Relaxed structures: Pnma HfSi(210) on Fddd TiGe2(111)

2 cells of HfSi(210) on 4 of TiGe2(111), with [001] along [1-10]; the film is strained by −4.1% and −4.8% in the plane and +1.7% along its normal. The learned potential PET-MAD placed the film on the substrate, for up to three pairs of terminations. DFT then relaxed up to 6 Å on each side of the interface, with the rest of the substrate held and the rest of the film rigid, and the same atoms of each slab alone.

The interface (48 Ge, 40 Hf, 40 Si and 24 Ti atoms), relaxed in r2SCAN+rVV10:
152
Lattice="4.9729 0 0 0.0858 19.5078 0 0 0 38.4" pbc="T T F"
Ge 1.297 2.634 7.383
Ge 2.562 7.51 7.383
Ge 3.826 12.387 7.383
Ge 0.118 17.264 7.383
Ge 2.732 0.472 8.024
Ge 3.997 5.349 8.024
Ge 0.288 10.226 8.024
Ge 1.553 15.103 8.024
Ti 3.845 2.826 8.448
Ti 0.136 7.703 8.448
Ti 1.401 12.58 8.448
Ti 2.666 17.457 8.448
Ti 1.393 4.829 9.335
Ti 2.658 9.706 9.335
Ti 3.923 14.583 9.335
Ti 0.214 19.46 9.335
Ge 1.385 2.207 9.832
Ge 2.65 7.083 9.832
Ge 3.914 11.96 9.832
Ge 0.206 16.837 9.832
Ge 3.841 4.207 10.636
Ge 0.133 9.084 10.636
Ge 1.398 13.961 10.636
Ge 2.663 18.838 10.636
Ge 3.865 1.59 10.986
Ge 0.157 6.467 10.986
Ge 1.422 11.344 10.986
Ge 2.687 16.221 10.986
Ge 1.351 3.561 11.999
Ge 2.616 8.438 11.999
Ge 3.881 13.315 11.999
Ge 0.172 18.192 11.999
Ti 1.341 0.946 12.282
Ti 2.606 5.823 12.282
Ti 3.871 10.7 12.282
Ti 0.162 15.577 12.282
Ti 3.826 2.901 13.257
Ti 0.074 7.777 13.264
Ti 1.349 12.647 13.276
Ti 2.655 17.526 13.272
Ge 3.79 0.318 13.625
Ge 0.068 5.199 13.611
Ge 1.3 10.068 13.626
Ge 2.591 14.932 13.631
Ge 1.331 2.217 14.526
Ge 2.516 7.093 14.521
Ge 3.773 11.958 14.555
Ge 0.13 16.825 14.569
Ge 2.56 4.521 14.861
Ge 3.782 9.347 14.911
Ge 1.375 19.125 14.886
Ge 0.094 14.188 14.963
Ge 3.845 1.654 15.95
Ge 4.98 6.504 15.946
Ge 1.245 11.377 15.944
Ge 2.619 16.267 15.917
Ti 0.085 3.897 16.086
Ti 1.279 8.72 16.098
Ti 3.835 18.52 16.114
Ti 2.533 13.589 16.154
Ti 1.409 0.998 17.116
Ti 2.372 5.941 17.112
Ti 3.627 10.732 17.126
Ti 0.22 15.537 17.17
Ge 2.43 3.355 17.386
Ge 3.696 8.127 17.49
Ge 1.263 17.93 17.461
Ge 4.874 12.933 17.676
Ge 4.233 0.337 18.234
Ge 4.415 5.01 18.234
Ge 0.791 9.961 18.194
Ge 2.966 15.055 18.192
Si 2.497 11.714 19.442
Si 2.471 1.916 19.545
Si 1.31 6.805 19.513
Si 1.279 16.568 19.548
Hf 1.317 4.24 19.882
Hf 2.58 9.117 19.896
Hf 1.234 13.993 19.931
Hf 2.521 18.858 19.905
Hf 5.004 11.122 20.438
Hf 0.064 1.345 20.539
Si 3.856 3.619 20.541
Hf 3.734 6.247 20.468
Si 0.038 8.495 20.524
Si 3.765 13.388 20.547
Hf 3.772 15.976 20.534
Si 4.945 18.268 20.566
Si 2.459 4.536 22.285
Si 1.367 9.42 22.273
Si 2.463 14.293 22.299
Si 1.389 19.165 22.306
Hf 2.504 1.952 22.432
Hf 1.284 6.836 22.406
Hf 2.531 11.716 22.395
Hf 1.304 16.588 22.426
Hf 0.033 3.932 23.006
Hf 3.784 8.8 23.006
Hf 5.014 13.674 23.015
Hf 3.814 18.562 23.024
Si 4.912 1.353 23.196
Si 3.839 6.229 23.175
Si 4.95 11.104 23.164
Si 3.863 15.982 23.193
Si 1.333 2.293 24.864
Si 2.442 7.169 24.864
Si 1.376 12.046 24.864
Si 2.485 16.923 24.864
Hf 2.498 4.596 25.025
Hf 1.295 9.477 25.028
Hf 2.54 14.35 25.025
Hf 1.338 19.23 25.028
Hf 3.749 1.678 25.582
Hf 4.996 6.555 25.579
Hf 3.792 11.432 25.582
Hf 5.039 16.309 25.579
Si 4.914 3.983 25.74
Si 3.847 8.858 25.74
Si 4.957 13.736 25.74
Si 3.89 18.612 25.74
Si 2.414 0.017 27.405
Si 1.344 4.893 27.405
Si 2.457 9.771 27.405
Si 1.386 14.647 27.405
Hf 1.248 2.322 27.603
Hf 2.524 7.197 27.602
Hf 1.29 12.076 27.603
Hf 2.567 16.951 27.602
Hf 3.752 4.276 28.177
Hf 0.045 9.153 28.173
Hf 3.795 14.03 28.177
Hf 0.088 18.907 28.173
Si 3.78 1.7 28.294
Si 4.962 6.577 28.292
Si 3.822 11.454 28.294
Si 5.005 16.331 28.292
Hf 2.49 0.005 30.065
Hf 1.268 4.886 30.067
Hf 2.532 9.759 30.065
Hf 1.311 14.639 30.067
Si 2.483 2.606 30.171
Si 1.297 7.485 30.17
Si 2.526 12.36 30.171
Si 1.34 17.239 30.17
Hf 0.035 1.967 30.611
Hf 3.743 6.846 30.613
Hf 0.078 11.721 30.611
Hf 3.785 16.6 30.613
Si 3.825 4.311 31.079
Si 4.946 9.186 31.084
Si 3.868 14.065 31.079
Si 4.989 18.94 31.084

The strained slab of Pnma HfSi(210) alone (40 Hf and 40 Si atoms), relaxed in r2SCAN+rVV10:
80
Lattice="4.9729 0 0 0.0858 19.5078 0 0 0 25.6" pbc="T T F"
Si 2.39 1.877 7.017
Si 1.353 6.755 7.017
Si 2.432 11.631 7.017
Si 1.396 16.509 7.016
Hf 1.228 4.221 7.481
Hf 2.53 9.096 7.479
Hf 1.27 13.975 7.481
Hf 2.572 18.85 7.479
Si 3.758 3.581 7.889
Si 4.969 8.457 7.895
Si 3.801 13.335 7.889
Si 5.012 18.211 7.895
Hf 4.959 1.292 8.032
Hf 3.753 6.171 8.034
Hf 5.002 11.046 8.032
Hf 3.796 15.924 8.034
Si 2.457 4.507 9.787
Si 1.311 9.384 9.789
Si 2.5 14.261 9.787
Si 1.354 19.138 9.789
Hf 2.479 1.933 9.923
Hf 1.261 6.812 9.926
Hf 2.521 11.687 9.923
Hf 1.304 16.565 9.926
Hf 4.983 3.894 10.493
Hf 3.755 8.772 10.498
Hf 5.025 13.648 10.493
Hf 3.798 18.525 10.498
Si 4.886 1.319 10.691
Si 3.824 6.196 10.691
Si 4.928 11.073 10.691
Si 3.867 15.949 10.691
Si 1.319 2.25 12.361
Si 2.429 7.127 12.361
Si 1.362 12.004 12.361
Si 2.472 16.88 12.361
Hf 2.484 4.553 12.521
Hf 1.282 9.434 12.525
Hf 2.527 14.307 12.521
Hf 1.325 19.188 12.525
Hf 3.736 1.635 13.078
Hf 4.982 6.513 13.076
Hf 3.779 11.389 13.078
Hf 5.025 16.267 13.076
Si 4.9 3.94 13.236
Si 3.834 8.816 13.237
Si 4.943 13.694 13.236
Si 3.877 18.57 13.237
Si 1.33 4.85 14.902
Si 2.443 9.728 14.901
Si 1.373 14.604 14.902
Si 2.486 19.482 14.901
Hf 1.234 2.279 15.099
Hf 2.51 7.155 15.099
Hf 1.277 12.033 15.099
Hf 2.553 16.908 15.099
Hf 3.738 4.233 15.673
Hf 5.004 9.11 15.67
Hf 3.781 13.987 15.673
Hf 5.047 18.864 15.67
Si 3.766 1.657 15.79
Si 4.948 6.535 15.789
Si 3.809 11.411 15.79
Si 4.991 16.289 15.789
Hf 1.255 4.843 17.564
Hf 2.519 9.716 17.562
Hf 1.298 14.597 17.564
Hf 2.562 19.47 17.562
Si 2.469 2.564 17.667
Si 1.284 7.442 17.667
Si 2.512 12.317 17.667
Si 1.327 17.196 17.667
Hf 0.021 1.924 18.107
Hf 3.729 6.804 18.11
Hf 0.064 11.678 18.107
Hf 3.772 16.558 18.11
Si 3.812 4.268 18.576
Si 4.932 9.143 18.581
Si 3.854 14.022 18.576
Si 4.975 18.897 18.581
